Relaxed surfaces of Sb4Al4Ge3SiO24 (Pmm2)

Miller indices refer to the conventional cell with roughly a = 6.3 Å, b = 6.3 Å, c = 8.8 Å. A slab's termination, or an adsorbate's site, needn't be the most stable one. Unless it was free, the lattice is the bulk crystal's, which may come from another functional.

A (110) slab (12 Al, 9 Ge, 72 O, 12 Sb and 3 Si atoms), relaxed in r2SCAN+rVV10 with the first 43 atoms held:
108
Lattice="8.7757 0 0 0 8.9183 0 0 0 27.234" pbc="T T F"
O 1.509 0.898 11.169
O 7.273 0.905 11.176
O 1.487 5.344 11.156
O 7.249 5.349 11.16
O 2.889 3.129 11.599
O 2.877 7.567 11.62
O 5.907 7.583 11.605
O 8.671 3.045 11.683
O 5.976 3.076 11.652
O 8.769 7.524 11.663
Al 1.455 2.229 12.499
Sb 4.355 2.229 12.499
Si 7.336 2.229 12.499
Ge 1.452 6.688 12.499
Sb 4.399 6.688 12.499
Al 7.319 6.688 12.499
O 5.976 1.381 13.347
O 8.671 1.412 13.316
O 8.769 5.852 13.335
O 2.889 1.328 13.4
O 2.877 5.809 13.379
O 5.907 5.793 13.394
O 1.509 3.56 13.83
O 7.273 3.552 13.823
O 1.487 8.032 13.843
O 7.249 8.027 13.839
O 4.398 3.622 13.893
O 4.435 8.084 13.895
Sb 0.047 4.458 14.729
Al 2.904 4.458 14.729
Ge 5.838 4.458 14.729
Al 2.94 8.917 14.729
Ge 5.872 8.917 14.729
Sb 8.76 8.917 14.729
O 4.435 0.833 15.563
O 1.487 0.885 15.615
O 7.249 0.889 15.619
O 4.398 5.294 15.565
O 1.509 5.357 15.628
O 7.273 5.364 15.635
O 2.877 3.108 16.079
O 5.907 3.123 16.064
O 2.889 7.588 16.058
O 5.91 2.777 6.992
O 2.875 2.924 7.018
O 2.914 7.331 7.004
O 0.034 2.893 7.073
O 6.054 7.273 7.145
O 8.676 7.388 7.207
Sb 4.403 2.251 8.015
Al 7.37 2.317 7.998
Ge 1.425 2.38 8.001
Sb 4.391 6.704 8.035
Al 1.429 6.842 8.017
Si 7.413 6.856 8.101
O 2.87 1.236 8.8
O 5.906 1.184 8.849
O 8.767 1.283 8.8
O 2.896 5.669 8.836
O 8.673 5.77 8.811
O 5.948 5.692 8.868
O 1.498 3.537 9.42
O 7.249 3.507 9.399
O 1.527 7.987 9.41
O 7.274 7.959 9.424
O 4.426 3.554 9.46
O 4.39 8.029 9.458
Sb 0.053 0.014 10.272
Ge 5.827 0.003 10.275
Ge 5.865 4.447 10.263
Al 2.942 4.453 10.27
Sb 8.753 4.457 10.269
Al 2.906 8.916 10.261
O 4.388 0.845 11.088
O 4.423 5.284 11.102
O 8.758 3.074 16.15
O 5.982 7.532 16.105
O 8.695 7.489 16.123
Al 1.468 6.675 16.939
Si 7.359 6.678 16.946
Ge 1.442 2.22 16.968
Sb 4.384 2.242 16.966
Al 7.313 2.23 16.982
Sb 4.37 6.7 16.954
O 8.699 5.794 17.716
O 2.859 1.29 17.81
O 5.895 1.296 17.833
O 8.745 1.334 17.786
O 2.896 5.763 17.813
O 5.992 5.778 17.756
O 7.305 7.833 18.265
O 1.498 3.443 18.37
O 4.414 3.532 18.421
O 1.505 7.883 18.364
O 7.251 3.445 18.459
O 4.4 7.964 18.452
Sb 8.753 8.862 19.148
Al 2.865 0.096 19.216
Sb 0.024 4.518 19.186
Al 3.008 4.614 19.194
Ge 5.854 4.621 19.209
Ge 5.676 0.17 19.251
O 4.287 0.709 20.148
O 4.466 5.179 20.11
O 7.17 0.46 20.191
O 1.407 0.588 20.22
O 1.535 5.091 20.18
O 7.286 5.17 20.211

A (100) slab (8 Al, 6 Ge, 48 O, 8 Sb and 2 Si atoms), relaxed in r2SCAN+rVV10 with the first 30 atoms held:
72
Lattice="6.3065 0 0 0 8.7757 0 0 0 26.2783" pbc="T T F"
Sb 3.153 0.047 11.551
Ge 0 1.452 11.551
O 1.244 2.877 11.551
Al 3.153 2.904 11.551
O 5.063 2.877 11.551
Sb 0 4.399 11.551
Ge 3.153 5.838 11.551
O 1.265 5.907 11.551
O 5.041 5.907 11.551
Al 0 7.319 11.551
O 1.182 8.769 11.551
O 5.124 8.769 11.551
O 3.153 4.398 12.734
O 3.153 1.509 12.822
O 3.153 7.273 12.832
O 0 7.249 13.446
O 0 1.487 13.452
O 0 4.435 13.525
Al 3.153 1.455 14.704
Al 0 2.94 14.704
O 1.88 2.889 14.704
O 4.427 2.889 14.704
Sb 3.153 4.355 14.704
Ge 0 5.872 14.704
O 1.955 5.976 14.704
O 4.352 5.976 14.704
Si 3.153 7.336 14.704
O 1.999 8.671 14.704
O 4.308 8.671 14.704
Sb 0 8.76 14.704
O 0 1.497 7.136
O 0 7.276 7.071
O 0 4.472 7.176
O 1.942 2.875 8.211
O 4.364 2.875 8.211
Al 0 2.979 8.188
Ge 0 5.879 8.205
O 2.011 6.028 8.267
O 4.295 6.028 8.267
O 2.046 8.668 8.32
O 4.26 8.668 8.32
Sb 0 8.774 8.274
Sb 3.153 4.382 8.426
Al 3.153 1.433 8.505
Si 3.153 7.366 8.579
O 0 4.425 9.583
O 0 7.254 9.617
O 0 1.476 9.662
O 3.153 1.52 10.287
O 3.153 7.27 10.283
O 3.153 4.399 10.352
O 0 1.499 15.947
O 0 4.423 15.898
O 0 7.243 15.967
O 3.153 7.287 16.534
O 3.153 1.497 16.601
O 3.153 4.402 16.683
Ge 0 1.411 17.743
Sb 0 4.38 17.824
Al 0 7.317 17.769
Sb 3.153 0.022 17.934
O 1.197 2.83 18.033
O 5.109 2.83 18.033
O 1.194 5.902 18.046
O 5.113 5.902 18.046
O 1.134 8.762 17.978
O 5.173 8.762 17.978
Al 3.153 2.893 18.06
Ge 3.153 5.767 18.074
O 3.153 4.356 19.102
O 3.153 7.247 19.083
O 3.153 1.463 19.154

A (010) slab (8 Al, 6 Ge, 48 O, 8 Sb and 2 Si atoms), relaxed in r2SCAN+rVV10 with the first 30 atoms held:
72
Lattice="6.3058 0 0 0 8.7757 0 0 0 26.2782" pbc="T T F"
Sb 0 0.016 11.567
O 1.259 1.526 11.567
Al 3.153 1.456 11.567
O 5.047 1.526 11.567
Ge 0 2.904 11.567
O 1.179 4.341 11.567
O 5.127 4.341 11.567
Sb 3.153 4.377 11.567
Al 0 5.835 11.567
O 1.253 7.288 11.567
Ge 3.153 7.324 11.567
O 5.053 7.288 11.567
O 3.153 0.007 12.749
O 3.153 2.869 12.832
O 3.153 5.899 12.81
O 0 5.886 13.447
O 0 2.8 13.521
O 0 0.105 13.565
Si 0 1.44 14.72
O 1.872 1.502 14.72
O 4.434 1.502 14.72
Ge 3.153 2.938 14.72
Sb 0 4.421 14.72
O 1.971 4.378 14.72
O 4.335 4.378 14.72
Al 3.153 5.872 14.72
Al 0 7.321 14.72
O 1.882 7.267 14.72
O 4.424 7.267 14.72
Sb 3.153 8.729 14.72
O 0 5.864 7.088
O 0 2.768 7.238
O 0 0.126 7.257
O 1.937 7.239 8.214
O 4.369 7.239 8.214
Al 0 7.339 8.167
Si 0 1.418 8.262
O 1.945 1.523 8.262
O 4.361 1.523 8.262
Sb 0 4.401 8.285
O 2.018 4.36 8.276
O 4.287 4.36 8.276
Sb 3.153 8.727 8.442
Ge 3.153 2.947 8.532
Al 3.153 5.835 8.492
O 0 0.105 9.581
O 0 2.819 9.639
O 0 5.861 9.652
O 3.153 2.859 10.319
O 3.153 5.899 10.309
O 3.153 0 10.366
O 0 0.106 15.879
O 0 2.786 15.924
O 0 5.899 15.967
O 3.153 2.876 16.601
O 3.153 0.01 16.694
O 3.153 5.889 16.672
Al 0 5.815 17.735
Ge 0 2.928 17.754
Sb 0 8.766 17.81
O 1.133 4.354 17.964
Sb 3.153 4.365 18.002
O 5.173 4.354 17.964
O 1.189 7.241 18.023
O 5.117 7.241 18.023
Al 3.153 1.423 18.077
O 1.2 1.53 18.07
O 5.106 1.53 18.07
Ge 3.153 7.323 18.086
O 3.153 2.872 19.147
O 3.153 8.742 19.113
O 3.153 5.884 19.19

A (100) slab (12 Al, 9 Ge, 72 O, 12 Sb and 3 Si atoms), relaxed in r2SCAN+rVV10 with the first 42 atoms held:
108
Lattice="6.3065 0 0 0 8.7757 0 0 0 32.5841" pbc="T T F"
O 3.153 4.398 12.734
O 3.153 1.509 12.822
O 3.153 7.273 12.832
O 0 7.249 13.446
O 0 1.487 13.452
O 0 4.435 13.525
Al 3.153 1.455 14.704
Al 0 2.94 14.704
O 1.88 2.889 14.704
O 4.427 2.889 14.704
Sb 3.153 4.355 14.704
Ge 0 5.872 14.704
O 1.955 5.976 14.704
O 4.352 5.976 14.704
Si 3.153 7.336 14.704
O 1.999 8.671 14.704
O 4.308 8.671 14.704
Sb 0 8.76 14.704
O 0 4.435 15.883
O 0 1.487 15.957
O 0 7.249 15.963
O 3.153 1.509 16.586
O 3.153 7.273 16.576
O 3.153 4.398 16.675
Sb 3.153 0.047 17.857
Ge 0 1.452 17.857
O 1.244 2.877 17.857
Al 3.153 2.904 17.857
O 5.063 2.877 17.857
Sb 0 4.399 17.857
Ge 3.153 5.838 17.857
O 1.265 5.907 17.857
O 5.041 5.907 17.857
Al 0 7.319 17.857
O 1.182 8.769 17.857
O 5.124 8.769 17.857
O 3.153 4.398 19.039
O 3.153 1.509 19.128
O 3.153 7.273 19.138
O 0 1.487 19.758
O 0 4.435 19.831
O 0 7.249 19.752
O 0 7.278 7.039
O 0 1.5 7.109
O 0 4.474 7.145
O 1.941 2.878 8.217
O 4.365 2.878 8.217
Al 0 2.982 8.154
Ge 0 5.881 8.168
Sb 0 8.774 8.24
O 2.01 6.028 8.274
O 4.297 6.028 8.274
O 2.044 8.671 8.326
O 4.262 8.671 8.326
Al 3.153 1.435 8.532
Sb 3.153 4.384 8.451
Si 3.153 7.369 8.608
O 0 1.478 9.635
O 0 4.422 9.55
O 0 7.254 9.584
O 3.153 1.516 10.311
O 3.153 7.277 10.304
O 3.153 4.398 10.37
Ge 0 1.453 11.49
Sb 0 4.393 11.501
O 1.28 5.912 11.542
O 5.026 5.912 11.542
Al 0 7.317 11.474
O 1.196 8.76 11.546
O 5.111 8.76 11.546
Sb 3.153 0.052 11.602
O 1.257 2.876 11.563
Al 3.153 2.907 11.587
O 5.049 2.876 11.563
Ge 3.153 5.831 11.604
Al 0 2.942 20.962
O 1.871 2.891 21.02
O 4.436 2.891 21.02
Ge 0 5.869 20.979
O 1.938 5.974 21.013
O 4.369 5.974 21.013
O 1.984 8.687 21.005
O 4.323 8.687 21.005
Sb 0 8.754 20.966
Al 3.153 1.462 21.054
Sb 3.153 4.361 21.056
Si 3.153 7.347 21.099
O 0 1.49 22.232
O 0 4.421 22.19
O 0 7.244 22.255
O 3.153 1.496 22.935
O 3.153 7.301 22.855
O 3.153 4.404 23.026
Ge 0 1.405 24.02
Sb 0 4.371 24.108
Al 0 7.312 24.053
Sb 3.153 0.021 24.268
O 1.198 2.824 24.333
O 5.109 2.824 24.333
O 1.135 8.755 24.281
O 5.171 8.755 24.281
Al 3.153 2.883 24.397
Ge 3.153 5.745 24.432
O 1.196 5.893 24.353
O 5.111 5.893 24.353
O 3.153 7.239 25.408
O 3.153 1.456 25.491
O 3.153 4.336 25.452
